Relaxed point defects in CuAlSi2Zn2O8 (R3)

Each is one defect in a periodic cell, named by the atoms that it adds and removes. Nearby atoms may have rearranged, and its site needn't be the most stable one. Unless it was free, the lattice is the bulk crystal's, which may come from another functional.

One Cu vacancy (Al6Cu5O48Si12Zn12, charge -1), relaxed in r2SCAN:
83
Lattice="6.911 3.9901 -6.1498 -6.911 3.9901 -6.1498 0 7.9801 6.1498" pbc="T T T"
O -2.136 6.738 -9.696
O 2.129 6.744 -9.7
O 0.065 10.506 -9.607
Al -1.597 5.625 -8.477
Al 2.845 7.76 -8.475
Al -1.239 10.54 -8.512
Zn 1.265 5.424 -6.867
O -1.91 6.352 -6.865
O 2.354 7.108 -6.877
Zn -2.828 8.167 -6.864
Zn 1.544 10.319 -6.892
O -0.467 10.488 -6.869
O -2.113 4.044 -5.557
O 4.392 8.162 -5.559
O -2.368 11.778 -5.522
Cu -4.337 3.59 -5.4
Si -1.539 5.559 -5.434
Si 2.832 7.838 -5.434
O 2.005 9.258 -5.36
Si -1.318 10.541 -5.434
Cu -1.682 13.941 -5.397
O 0.091 5.46 -5.348
O -2.176 9.151 -5.342
O 4.605 4.958 -5.083
O -4.946 5.513 -5.087
O 0.325 13.49 -5.101
O -2.099 6.364 -4.181
O 2.42 6.951 -4.174
O -0.336 10.661 -4.184
Si 4.107 4.243 -3.765
O 4.984 10.343 -3.796
O -4.544 11.102 -3.779
Si 1.191 13.395 -3.756
O 2.487 4.028 -3.654
Zn 1.195 5.537 -3.721
Si -5.282 6.31 -3.736
O -4.604 7.8 -3.696
Zn -2.666 8.154 -3.73
Zn 1.493 10.209 -3.732
O 2.169 12.093 -3.701
O -2.347 3.788 -2.504
O -2.449 12.099 -2.454
Si -1.284 2.559 -2.358
O 4.623 5.104 -2.417
O -4.736 5.413 -2.425
O 4.793 8.05 -2.449
Si 5.352 9.571 -2.352
O 0.172 13.396 -2.43
Cu -1.691 5.908 -2.292
Cu 2.62 7.523 -2.294
Cu -0.913 10.449 -2.319
Si -4.049 11.818 -2.342
O 0.33 5.544 -2.017
O -2.285 8.925 -2.019
O 1.977 9.489 -2.024
O -0.291 2.716 -1.162
O 4.771 10.388 -1.114
O -4.431 10.893 -1.101
Si 1.187 5.407 -0.671
Si -2.807 8.216 -0.679
Zn -5.722 9.527 -0.655
Si 1.632 10.29 -0.678
Zn 1.416 2.233 -0.612
O 2.173 4.117 -0.599
O -4.424 8.01 -0.626
O 2.277 11.781 -0.624
Zn 4.273 12.215 -0.622
O 2.128 6.743 -0.458
O -2.108 6.751 -0.465
O 0.003 10.442 -0.489
O -2.308 9.107 0.645
O 0.173 5.416 0.657
Al -1.595 5.598 0.746
O 2.112 9.404 0.658
Al -1.24 10.531 0.73
Al 2.816 7.771 0.764
O -0.446 10.448 2.323
Zn 1.241 5.397 2.363
Zn -2.818 8.167 2.374
Zn 1.561 10.327 2.401
O 0.076 5.522 3.886
O -2.174 9.161 3.874
O 2.112 9.273 3.909

One Zn vacancy (Al6Cu6O48Si12Zn11, charge -2), loosely relaxed in r2SCAN:
83
Lattice="6.911 3.9901 -6.1498 -6.911 3.9901 -6.1498 0 7.9801 6.1498" pbc="T T T"
O -2.138 6.741 -9.666
O 2.096 6.744 -9.682
O -0.02 10.484 -9.699
Al 2.802 7.756 -8.451
Al -1.237 10.57 -8.463
Al -1.576 5.608 -8.445
Zn -2.814 8.132 -6.865
Zn 1.604 10.264 -6.851
O -0.429 10.461 -6.859
O -1.983 6.325 -6.85
O 2.459 7.277 -6.835
O -2.224 4.004 -5.567
O -2.333 11.765 -5.521
Si -1.591 5.515 -5.414
Cu 5.912 6.46 -5.415
Si 2.907 7.879 -5.414
O 4.526 8.15 -5.429
Si -1.3 10.516 -5.424
Cu -1.608 14.008 -5.381
Cu -4.327 3.515 -5.338
O -0.027 5.347 -5.268
O -2.189 9.142 -5.35
O 2.197 9.363 -5.266
O 4.639 4.91 -5.087
O -5.032 5.49 -5.126
O 0.36 13.456 -5.117
O -2.287 6.315 -4.2
O 2.508 6.97 -4.158
O -0.321 10.578 -4.176
Zn 1.22 5.552 -3.909
O -0.459 2.479 -3.803
Si -5.315 6.302 -3.775
O -4.529 11.086 -3.79
Si 4.119 4.236 -3.733
O -4.66 7.793 -3.73
Zn -2.684 8.133 -3.734
Zn 1.521 10.249 -3.66
O 2.189 12.099 -3.712
Si 1.159 13.375 -3.705
O 2.51 4.05 -3.625
O -2.37 3.808 -2.512
O -4.807 5.42 -2.459
O -2.491 12.113 -2.461
O 0.096 13.307 -2.507
Si -1.328 2.575 -2.37
O 4.643 5.128 -2.41
Cu -1.575 5.914 -2.391
O 4.831 8.094 -2.402
Si -4.077 11.83 -2.353
Cu 2.604 7.549 -2.307
Si 5.397 9.618 -2.325
Cu -0.895 10.499 -2.296
O 0.398 5.563 -2.079
O -2.302 8.929 -2.042
O 1.972 9.467 -1.982
O -0.34 2.728 -1.127
O 4.857 10.465 -1.094
O -4.482 10.939 -1.101
Zn 1.476 2.244 -0.681
Si 1.22 5.429 -0.718
O -4.405 7.989 -0.658
Si -2.793 8.215 -0.694
Zn 4.005 12.228 -0.659
O 2.171 4.11 -0.626
Zn -5.687 9.509 -0.645
Si 1.595 10.286 -0.643
O -2.088 6.746 -0.497
O 2.196 6.724 -0.471
O -0.046 10.336 -0.478
O 2.207 11.729 -0.5
O 0.203 5.459 0.617
O -2.304 9.096 0.637
O 2.069 9.341 0.681
Al -1.255 10.555 0.738
Al -1.559 5.668 0.763
Al 2.849 7.762 0.76
Zn 1.258 5.433 2.339
Zn 1.578 10.37 2.326
O -1.87 6.402 2.373
Zn -2.823 8.199 2.374
O 0.118 5.51 3.876
O -2.189 9.174 3.898
O 2.046 9.274 3.855

One Al vacancy (Al5Cu6O48Si12Zn12, charge -3), loosely relaxed in r2SCAN:
83
Lattice="6.911 3.9901 -6.1498 -6.911 3.9901 -6.1498 0 7.9801 6.1498" pbc="T T T"
O -2.235 6.649 -9.751
O 2.145 6.759 -9.697
Al -1.652 5.622 -8.477
Al 2.828 7.789 -8.489
Zn 1.276 5.413 -6.921
O -1.925 6.34 -6.858
O 2.316 7.137 -6.9
Zn 1.535 10.301 -6.907
Zn -2.799 8.259 -6.841
O -0.198 10.962 -6.628
Cu -4.475 3.866 -5.761
O 4.382 8.161 -5.632
O -2.136 4.079 -5.463
O 0.109 5.422 -5.409
Si -1.514 5.581 -5.431
Si 2.817 7.834 -5.429
O -1.954 9.223 -5.421
Si -1.187 10.698 -5.398
O -2.372 11.827 -5.39
O 2.027 9.267 -5.34
O 4.505 4.894 -5.066
O -4.619 5.6 -5.087
O 0.326 13.617 -5.126
Cu 5.855 6.074 -4.519
O -1.931 6.449 -4.162
O 2.423 6.905 -4.213
O -0.408 10.711 -3.977
O -0.519 2.442 -3.76
O 2.354 3.896 -3.825
Zn 1.217 5.526 -3.773
Si -5.045 6.44 -3.78
O -6.552 6.974 -3.813
Zn -2.376 8.312 -3.764
O -4.572 11.036 -3.82
Si 1.169 13.455 -3.781
Si 3.968 4.153 -3.711
Zn 1.434 10.2 -3.731
O 2.109 12.122 -3.726
O -4.27 7.875 -3.642
O 4.754 8.136 -2.75
O -4.744 5.45 -2.462
O 0.132 13.457 -2.46
O -2.349 3.822 -2.443
O 4.349 4.992 -2.409
Si 5.32 9.564 -2.445
Si -4.157 11.723 -2.377
O -2.565 12.12 -2.387
Si -1.34 2.55 -2.295
Cu -1.639 5.925 -2.278
O 0.381 5.453 -2.062
Cu -1.07 10.701 -2.087
Cu 3.324 7.236 -1.984
O -2.134 8.937 -1.978
O 1.829 9.446 -2.044
O 4.741 10.361 -1.17
O -0.353 2.616 -1.072
O -4.494 10.748 -1.14
Si 1.193 5.352 -0.687
O -4.364 7.99 -0.658
Si -2.769 8.232 -0.691
Zn -5.857 9.285 -0.721
Si 1.585 10.246 -0.699
O 2.253 11.74 -0.662
Zn 1.415 2.181 -0.591
Zn 4.216 12.127 -0.649
O 2.155 4.05 -0.541
O 2.173 6.66 -0.49
O -2.071 6.766 -0.48
O -0.011 10.48 -0.377
O 0.146 5.418 0.599
O 2.071 9.334 0.619
Al 2.817 7.713 0.75
O -2.337 9.132 0.654
Cu 5.196 9.935 0.684
Al -1.62 5.613 0.752
Al -1.289 10.555 0.788
Zn 1.102 5.056 2.335
O -1.916 6.48 2.29
Zn -2.881 8.199 2.362
Zn 1.473 10.192 2.354
O 0.05 5.637 3.817
O -2.29 9.193 3.909
O 1.944 9.155 3.892

One Si vacancy (Al6Cu6O48Si11Zn12, charge -4), loosely relaxed in r2SCAN:
83
Lattice="6.911 3.9901 -6.1498 -6.911 3.9901 -6.1498 0 7.9801 6.1498" pbc="T T T"
O -2.041 6.676 -9.776
O 0.02 10.536 -9.758
O 2.257 6.871 -9.713
Al 2.862 7.893 -8.48
Al -1.216 10.499 -8.52
Al -1.776 5.619 -8.407
Zn 1.369 5.017 -7.476
O -1.957 6.541 -6.866
O 2.429 7.202 -6.91
Zn -2.774 8.362 -6.866
O -0.498 10.192 -6.93
Zn 1.506 10.377 -6.766
Zn 1.072 13.254 -6.574
O 0.248 5.607 -5.558
O 4.488 8.233 -5.568
O -2.018 4.264 -5.518
Si -1.372 5.754 -5.493
Si 2.889 7.885 -5.479
Cu 5.663 6.389 -5.413
O -2.465 9.555 -5.418
Si -1.084 10.744 -5.389
Cu -1.072 13.651 -5.429
O 4.617 4.732 -5.282
O 2.114 9.313 -5.273
O -2.276 11.927 -5.324
O 0.181 11.975 -5.338
O -4.997 5.477 -5.117
O 2.651 6.846 -4.268
O -1.825 6.633 -4.219
O -0.455 9.896 -4.092
Si 4.156 4.138 -3.868
Zn 1.283 5.486 -3.945
Si -5.262 6.342 -3.782
O -4.513 7.779 -3.803
Zn -2.379 8.461 -3.784
O -0.455 2.709 -3.735
O 2.547 3.947 -3.666
O -4.638 10.989 -3.724
Zn 1.451 10.461 -3.622
O 2.424 11.925 -2.875
Cu 2.516 7.85 -2.673
O 4.649 5.09 -2.585
Cu -0.776 10.983 -2.484
O -2.304 4.053 -2.402
O -4.802 5.513 -2.414
Si -1.315 2.757 -2.294
Cu -1.539 6.174 -2.311
O 4.798 8 -2.319
Si 5.499 9.483 -2.317
Si -4.386 11.794 -2.284
O -2.863 12.255 -2.311
O 0.469 5.56 -2.164
O -6.714 9.17 -2.221
O -0.27 12.85 -2.17
O -2.294 9.107 -1.976
O 1.878 9.402 -1.885
O -0.348 2.849 -1.029
O 5.089 10.38 -1.037
O -4.812 10.907 -1.026
Zn 4.065 12.028 -1.008
Si 1.258 5.423 -0.771
O 2.211 4.099 -0.725
Zn 1.454 2.282 -0.644
O -4.309 7.996 -0.554
Si -2.732 8.359 -0.636
O 2.199 6.716 -0.498
Si 1.597 10.107 -0.491
O -1.914 6.942 -0.415
O 0 10.307 -0.291
O 2.268 11.571 -0.271
O 0.227 5.377 0.546
O -2.414 9.353 0.683
Al -1.512 5.716 0.774
Al 2.944 7.551 0.833
O 2.118 9.178 0.784
Al -1.255 10.71 0.802
Cu -4.927 11.257 0.811
Zn 1.238 5.306 2.325
Zn -3.599 9.216 2.299
Zn 1.538 10.3 2.333
O -1.666 6.243 2.418
O 1.631 9.171 3.883
O -2.241 9.407 3.866

One interstitial O atom (Al6Cu6O49Si12Zn12, charge -2), loosely relaxed in r2SCAN:
85
Lattice="6.911 3.9901 -6.1498 -6.911 3.9901 -6.1498 0 7.9801 6.1498" pbc="T T T"
O -2.132 6.726 -9.682
O 2.133 6.729 -9.68
O -0.035 10.317 -9.691
Al 2.87 7.716 -8.458
Al -1.259 10.551 -8.481
Al -1.606 5.618 -8.448
O 2.387 7.064 -6.868
Zn 1.623 10.371 -6.877
O -0.387 10.602 -6.908
Zn 1.233 5.406 -6.823
O -1.893 6.346 -6.842
Zn -2.8 8.198 -6.804
O 4.431 8.124 -5.575
O -2.05 4.062 -5.473
Si -1.231 10.525 -5.456
O -2.44 11.61 -5.547
Si -1.535 5.611 -5.386
Cu 6.046 6.436 -5.368
Si 2.85 7.816 -5.447
O -1.728 8.976 -5.405
O 2.054 9.248 -5.362
Cu -1.77 13.667 -5.355
Cu -4.186 3.62 -5.272
O 0.097 5.536 -5.286
O -4.319 9.636 -5.234
O 4.677 4.88 -5.113
O 0.306 13.578 -5.102
O -4.896 5.55 -5.05
O -2.191 6.443 -4.17
O 2.484 6.875 -4.221
O -0.288 10.826 -4.196
Zn -2.931 8.329 -3.944
O 2.5 4.038 -3.785
Si 4.114 4.223 -3.761
Zn 1.489 10.23 -3.753
O 4.946 10.349 -3.824
Si 1.166 13.403 -3.762
Si -5.313 6.237 -3.666
O 2.156 12.113 -3.729
Zn 1.179 5.505 -3.577
O -4.74 7.71 -3.392
Cu -1.177 6.016 -2.623
O -2.321 3.733 -2.468
Cu 2.256 7.548 -2.473
O 4.809 8.05 -2.514
Si -1.295 2.482 -2.374
O 4.612 5.12 -2.436
O -4.817 5.314 -2.368
Si 5.344 9.573 -2.382
Cu -1.064 10.328 -2.419
O -2.445 12.08 -2.381
O 0.169 13.389 -2.419
Si -4.075 11.964 -2.252
O 2.291 1.523 -2.122
O -2.382 8.89 -2.113
O 2.03 9.571 -2.071
O 0.339 5.313 -1.829
O -0.362 2.458 -1.091
O 4.777 10.339 -1.102
O -4.51 11.058 -1.006
O 2.241 4.1 -0.887
O 1.74 7.101 -0.691
Si -2.814 8.231 -0.717
Zn -5.733 9.602 -0.663
Si 1.674 10.263 -0.669
Zn 4.235 12.133 -0.672
Zn 1.49 2.355 -0.571
O 2.278 11.785 -0.611
Si 1.359 5.469 -0.47
O -2.179 6.752 -0.492
O -4.431 8.088 -0.538
O 0.04 10.44 -0.504
O -2.248 9.126 0.587
O 2.195 9.382 0.637
O 0.124 5.335 0.7
Al -1.598 5.625 0.699
Al -1.169 10.538 0.738
Al 2.699 7.515 0.779
Zn -2.844 8.168 2.28
Zn 1.274 5.467 2.389
Zn 1.683 10.26 2.362
O -0.396 10.415 2.359
O 2.164 7.447 2.518
O -2.213 9.105 3.823
O 0.066 5.551 3.881

One interstitial Cu atom (Al6Cu7O48Si12Zn12, charge +1), loosely relaxed in r2SCAN:
85
Lattice="6.911 3.9901 -6.1498 -6.911 3.9901 -6.1498 0 7.9801 6.1498" pbc="T T T"
Cu -0.059 8.297 -11.454
O -2.138 6.727 -9.652
O 2.119 6.804 -9.683
O -0.068 10.561 -9.652
Al 2.819 7.836 -8.452
Al -1.601 5.63 -8.435
Al -1.289 10.605 -8.415
Zn 1.189 5.518 -6.765
O -1.968 6.374 -6.839
O 2.37 7.169 -6.845
Zn -2.79 8.214 -6.846
Zn 1.554 10.363 -6.807
O -0.456 10.526 -6.83
Cu -1.227 14.026 -5.686
O -2.196 4.07 -5.492
O 4.467 8.174 -5.524
O -2.315 11.875 -5.488
Cu -4.452 3.604 -5.429
Si -1.64 5.598 -5.389
Cu 5.945 6.665 -5.364
Si 2.869 7.88 -5.407
Si -1.312 10.599 -5.384
O -0.006 5.552 -5.264
O -2.218 9.235 -5.326
O 2.106 9.317 -5.295
O 4.822 4.795 -5.094
O -5.201 5.495 -5.069
O 0.385 13.388 -5.017
O -2.337 6.394 -4.188
O 2.525 6.917 -4.183
O -0.319 10.654 -4.142
O -0.45 2.566 -3.774
O 4.959 10.388 -3.797
O -4.529 11.162 -3.779
O 2.521 4.09 -3.731
Si 4.141 4.211 -3.724
Zn 1.202 5.589 -3.709
Si -5.364 6.375 -3.702
O -4.7 7.848 -3.712
Zn -2.731 8.238 -3.728
Zn 1.508 10.263 -3.68
O 2.213 12.132 -3.568
Si 1.224 13.409 -3.648
Cu -1.447 5.983 -2.51
O -2.366 3.875 -2.432
O 4.63 5.142 -2.426
O -4.843 5.464 -2.412
O 4.743 8.099 -2.413
Si 5.313 9.616 -2.356
O -2.448 12.106 -2.398
O 0.18 13.454 -2.355
Si -1.319 2.637 -2.343
Cu 2.539 7.63 -2.344
Cu -0.911 10.46 -2.278
Si -4.048 11.863 -2.336
O 0.364 5.543 -1.983
O -2.338 8.98 -2.024
O 1.98 9.559 -1.969
O -0.34 2.737 -1.085
O 4.71 10.441 -1.109
O -4.485 10.948 -1.099
Zn 1.512 2.347 -0.69
Si -2.819 8.261 -0.675
Zn -5.733 9.539 -0.663
Zn 4.13 12.255 -0.7
O 2.194 4.179 -0.576
Si 1.223 5.49 -0.633
O -4.437 8.056 -0.591
Si 1.613 10.356 -0.63
O -2.135 6.789 -0.499
O 2.165 6.816 -0.455
O 2.222 11.871 -0.548
O -0.012 10.51 -0.438
O 0.177 5.496 0.666
Al -1.595 5.703 0.733
O -2.308 9.147 0.654
O 2.13 9.471 0.685
Al 2.862 7.849 0.769
Al -1.26 10.585 0.768
Zn 1.225 5.521 2.382
Zn -2.79 8.218 2.363
Zn 1.575 10.383 2.382
O 0.035 5.552 3.893
O -2.188 9.233 3.886
O 2.119 9.332 3.906

One interstitial Zn atom (Al6Cu6O48Si12Zn13, charge +2), loosely relaxed in r2SCAN:
85
Lattice="6.911 3.9901 -6.1498 -6.911 3.9901 -6.1498 0 7.9801 6.1498" pbc="T T T"
Cu 0.244 7.931 -11.498
O -2.112 6.795 -9.716
O 2.183 6.803 -9.68
O -0.152 10.583 -9.739
O 0.183 5.534 -8.514
Al -1.604 5.69 -8.472
Al 2.831 7.857 -8.439
Al -1.292 10.626 -8.392
O -1.99 6.383 -6.856
Zn 1.184 5.536 -6.775
O 2.383 7.194 -6.828
Zn -2.795 8.232 -6.842
Zn 1.573 10.373 -6.823
O -0.444 10.524 -6.83
Cu -1.286 13.957 -5.66
O -2.155 4.073 -5.485
O 4.503 8.125 -5.459
O -2.303 11.893 -5.501
Si -1.633 5.618 -5.407
Si 2.859 7.893 -5.386
Si -1.309 10.604 -5.383
O -0.002 5.611 -5.279
Zn 5.744 6.582 -5.348
O -2.234 9.254 -5.321
O 2.185 9.367 -5.303
O 4.698 4.95 -5.104
O -5.349 5.47 -5.123
O 0.396 13.48 -5.01
O -2.365 6.392 -4.205
O 2.493 6.958 -4.156
O -0.308 10.673 -4.149
O 4.964 10.395 -3.777
O -4.512 11.146 -3.776
O -0.439 2.563 -3.724
O 2.503 4.116 -3.713
Si 4.118 4.271 -3.722
Zn 1.179 5.615 -3.697
Si -5.424 6.351 -3.748
O -4.743 7.814 -3.748
Zn -2.774 8.243 -3.733
Zn 1.511 10.271 -3.68
O 2.205 12.142 -3.582
Si 1.241 13.433 -3.636
Cu -1.394 5.983 -2.601
O -2.345 3.875 -2.365
O 4.62 5.179 -2.416
O -4.908 5.45 -2.45
O 4.742 8.117 -2.406
Si -4.025 11.88 -2.353
O -2.429 12.149 -2.436
Si -1.324 2.614 -2.306
Cu 2.554 7.607 -2.288
Si 5.324 9.63 -2.337
Cu -0.919 10.481 -2.279
O 0.34 5.503 -1.962
O -2.335 8.968 -2.03
O 1.996 9.561 -1.981
O 4.72 10.449 -1.085
O -4.454 11.001 -1.086
O -0.388 2.637 -0.976
Zn 1.556 2.333 -0.74
Si -2.809 8.257 -0.674
Zn -5.69 9.568 -0.672
Zn 4.083 12.238 -0.701
O 2.185 4.161 -0.58
Si 1.207 5.466 -0.617
O -4.435 8.073 -0.599
Si 1.603 10.343 -0.642
O -2.162 6.773 -0.489
O 2.19 11.868 -0.545
O 2.141 6.795 -0.433
O -0.017 10.479 -0.435
O 0.153 5.43 0.68
O -2.297 9.151 0.656
O 2.141 9.463 0.67
Al -1.608 5.719 0.752
Al 2.866 7.836 0.768
Al -1.233 10.576 0.797
Cu -4.21 11.427 0.786
Zn 1.595 10.396 2.339
Zn 1.226 5.521 2.385
Zn -2.793 8.224 2.355
O 0.048 5.558 3.908
O -2.209 9.224 3.897
O 2.128 9.343 3.861

O in place of one Cu atom (Al6Cu5O49Si12Zn12, charge -1), loosely relaxed in r2SCAN:
84
Lattice="6.911 3.9901 -6.1498 -6.911 3.9901 -6.1498 0 7.9801 6.1498" pbc="T T T"
O -2.149 6.772 -9.685
O 2.133 6.776 -9.688
O 0.044 10.51 -9.599
Al -1.598 5.655 -8.468
Al -1.26 10.553 -8.497
Al 2.805 7.787 -8.448
Zn 1.346 5.39 -6.863
O -1.929 6.366 -6.851
O 2.34 7.139 -6.843
Zn -2.868 8.169 -6.837
Zn 1.516 10.342 -6.802
O -0.495 10.493 -6.848
Cu -4.395 3.854 -5.634
O -2.099 4.073 -5.523
O 4.375 8.178 -5.526
O -2.391 11.808 -5.536
O 0.116 5.472 -5.364
Si -1.509 5.587 -5.425
Si 2.812 7.853 -5.396
Si -1.36 10.555 -5.425
Cu -1.702 13.982 -5.375
O -2.248 9.184 -5.326
O 1.995 9.278 -5.293
O 0.322 13.567 -5.098
O 4.496 5.052 -5.007
O -4.812 5.568 -4.936
O -2.024 6.422 -4.169
O -0.386 10.665 -4.172
O 2.392 6.966 -4.136
O -0.467 2.493 -3.798
O 4.976 10.368 -3.773
O -4.526 11.092 -3.787
Si 4.057 4.269 -3.718
Zn 1.174 5.547 -3.709
Zn -2.682 8.177 -3.7
Zn 1.437 10.227 -3.678
O 2.102 12.108 -3.718
Si 1.178 13.452 -3.741
O 2.445 4.033 -3.579
Si -5.285 6.349 -3.627
O -4.619 7.84 -3.606
O -2.372 3.888 -2.494
O -2.411 12.1 -2.457
Si -1.425 2.585 -2.44
O 4.581 5.127 -2.365
O 4.782 8.074 -2.422
Si -4.009 11.82 -2.37
O 0.164 13.436 -2.415
O -4.764 5.448 -2.32
Cu -1.687 6.015 -2.276
Cu 2.597 7.525 -2.256
Si 5.346 9.593 -2.328
Cu -0.887 10.474 -2.288
O 0.3 5.401 -1.993
O -2.294 8.952 -1.993
O 1.974 9.477 -2.003
O -0.499 2.658 -1.078
O 4.779 10.432 -1.098
O -4.398 10.878 -1.129
O -0.2 1.181 -0.782
Si -2.817 8.242 -0.655
Si 1.64 10.304 -0.663
Zn 1.561 2.086 -0.577
O 2.115 4.015 -0.553
Si 1.161 5.335 -0.644
O -4.431 8.028 -0.586
Zn -5.726 9.54 -0.646
O 2.303 11.758 -0.574
O 2.124 6.66 -0.454
O -0.005 10.425 -0.475
Zn 4.786 12.31 -0.547
O -2.103 6.778 -0.444
O 0.148 5.395 0.68
Al 2.794 7.745 0.739
O -2.329 9.13 0.672
O 2.073 9.365 0.661
Al -1.251 10.545 0.73
Al -1.62 5.617 0.775
Zn 1.228 5.431 2.379
Zn -2.9 8.144 2.387
Zn 1.577 10.324 2.365
O -2.36 9.257 3.833
O 0.07 5.542 3.901
O 2.196 9.298 3.856

O in place of one Cu atom (Al6Cu5O49Si12Zn12, charge -3), loosely relaxed in r2SCAN:
84
Lattice="6.911 3.9901 -6.1498 -6.911 3.9901 -6.1498 0 7.9801 6.1498" pbc="T T T"
O -2.174 6.778 -9.701
O 2.096 6.803 -9.74
O 0.054 10.43 -9.495
Al -1.615 5.649 -8.506
Al 3.026 7.564 -8.443
Al -1.279 10.585 -8.443
Zn 1.327 5.388 -6.887
O -1.944 6.346 -6.9
Zn 1.587 10.234 -6.922
Zn 4.72 4.502 -6.819
O 2.376 7.082 -6.817
Zn -2.897 8.233 -6.807
O -0.459 10.491 -6.815
Cu -4.41 3.715 -5.544
O -2.099 4.017 -5.549
Si -1.566 5.552 -5.487
O -2.376 11.747 -5.486
O 0.066 5.491 -5.419
Si 2.808 7.805 -5.355
O 4.377 8.13 -5.434
Si -1.299 10.533 -5.378
Cu -1.697 13.937 -5.423
O -2.095 9.107 -5.279
O 2.003 9.25 -5.334
O 0.32 13.513 -5.134
O 4.483 5.02 -5.029
O -5.054 5.467 -5.037
O -2.194 6.338 -4.25
O 2.352 6.983 -4.075
O -0.331 10.686 -4.117
O -0.47 2.433 -3.752
Zn 1.132 5.532 -3.765
Zn 1.526 10.265 -3.753
O -4.524 11.037 -3.773
Si 1.181 13.448 -3.777
Si 4.04 4.283 -3.718
Zn -2.714 8.115 -3.71
O 2.151 12.138 -3.71
O 2.425 4.038 -3.576
Si -5.294 6.213 -3.647
O -4.64 7.725 -3.604
Cu -1.234 5.846 -2.599
O -2.428 12.094 -2.479
O 0.157 13.431 -2.456
O 4.564 5.151 -2.369
O -4.687 5.288 -2.396
O 4.841 8.138 -2.378
Si -4.028 11.782 -2.365
O -2.635 1.708 -2.333
O -2.199 4.027 -2.312
Si 5.38 9.659 -2.34
Si -1.113 2.736 -2.16
Cu -0.971 10.424 -2.249
O 0.566 6.134 -1.979
O -2.295 8.856 -1.998
O 1.989 9.553 -2.025
Cu 2.06 7.639 -1.877
O 0.139 3.783 -1.616
O -0.553 1.534 -1.146
O 4.839 10.555 -1.126
O -4.346 10.825 -1.12
Si 1.034 5.058 -0.771
Zn -5.714 9.51 -0.697
Zn 1.226 2.103 -0.617
O -4.454 7.983 -0.606
Si -2.831 8.182 -0.639
Si 1.637 10.277 -0.618
O 2.185 3.886 -0.458
O 2.268 11.748 -0.54
O -2.166 6.727 -0.425
O -0.004 10.365 -0.427
O 2.247 6.332 -0.293
O 0.087 5.287 0.635
Al 2.789 7.631 0.716
O -2.344 9.109 0.665
O 2.109 9.318 0.677
Al -1.652 5.604 0.777
Al -1.243 10.498 0.805
Zn 1.229 5.337 2.267
O -1.939 6.444 2.373
Zn 1.537 10.311 2.442
Zn -2.821 8.31 2.501
O 0.11 5.608 3.838
O 2.129 9.223 3.903

O in place of one Zn atom (Al6Cu6O49Si12Zn11, charge -4), loosely relaxed in r2SCAN:
84
Lattice="6.911 3.9901 -6.1498 -6.911 3.9901 -6.1498 0 7.9801 6.1498" pbc="T T T"
O 2.068 6.721 -9.673
O -2.144 6.763 -9.651
O 0.341 10.652 -9.651
Al -1.028 10.58 -8.583
Al 2.841 7.703 -8.46
Al -1.61 5.604 -8.411
Zn -2.745 8.154 -6.891
Zn 1.672 10.309 -6.912
O -0.362 10.514 -6.899
O -2.003 6.315 -6.817
O 2.481 7.211 -6.848
O -2.4 4.014 -5.719
O -2.319 11.826 -5.592
Si -1.285 10.569 -5.501
Si 2.916 7.853 -5.44
O 4.538 8.121 -5.446
O -2.228 9.25 -5.421
Cu -4.285 3.533 -5.307
Si -1.707 5.545 -5.251
O 2.219 9.349 -5.324
Cu -1.63 14.001 -5.345
O -5.207 5.43 -5.228
O 0.374 13.451 -5.151
O -0.281 4.593 -5.092
O 4.691 4.911 -5.128
Cu 6.065 6.401 -5.138
O -0.816 6.875 -4.578
O 2.446 6.939 -4.207
O -0.306 10.628 -4.245
O -2.975 5.879 -4.112
Zn 0.914 5.739 -4.041
Si -4.82 6.262 -3.88
Si 4.136 4.279 -3.754
O -4.353 7.849 -3.833
Zn -2.252 7.984 -3.8
Zn -5.553 9.292 -3.828
O 2.526 4.151 -3.672
Zn 1.527 10.222 -3.714
O 2.197 12.086 -3.735
Si 1.148 13.352 -3.725
O -2.33 3.676 -2.497
O 4.766 5.16 -2.466
O 4.918 8.058 -2.477
O -2.493 12.107 -2.541
O 0.064 13.284 -2.539
O -4.715 5.376 -2.429
Cu -1.675 5.783 -2.438
Cu 2.693 7.52 -2.363
Si 5.454 9.594 -2.37
Cu -0.844 10.461 -2.368
Si -4.085 11.841 -2.428
Si -1.281 2.445 -2.347
O 0.327 5.55 -2.083
O -2.197 8.896 -2.085
O 2.02 9.449 -2.036
O -4.538 10.978 -1.182
O -0.361 2.585 -1.053
O 4.912 10.392 -1.105
Zn 1.519 2.251 -0.764
Si 1.219 5.424 -0.767
O 2.207 4.125 -0.725
O -4.317 8.029 -0.664
Si -2.69 8.274 -0.695
Zn -5.638 9.517 -0.67
Si 1.612 10.267 -0.698
Zn 4.047 12.147 -0.665
O 2.226 11.716 -0.568
O 2.178 6.738 -0.533
O -2.044 6.769 -0.473
O -0.021 10.302 -0.54
O 0.239 5.411 0.599
O -2.212 9.187 0.608
O 2.106 9.355 0.636
Al -1.526 5.641 0.745
Al 2.858 7.757 0.709
Al -1.089 10.868 0.759
O -1.851 6.388 2.347
O 2.37 7.105 2.292
Zn -2.793 8.257 2.26
Zn 1.602 10.474 2.272
O -0.417 10.312 2.388
O 0.175 5.515 3.828
O 2.101 9.32 3.761
O -2.177 9.063 3.888
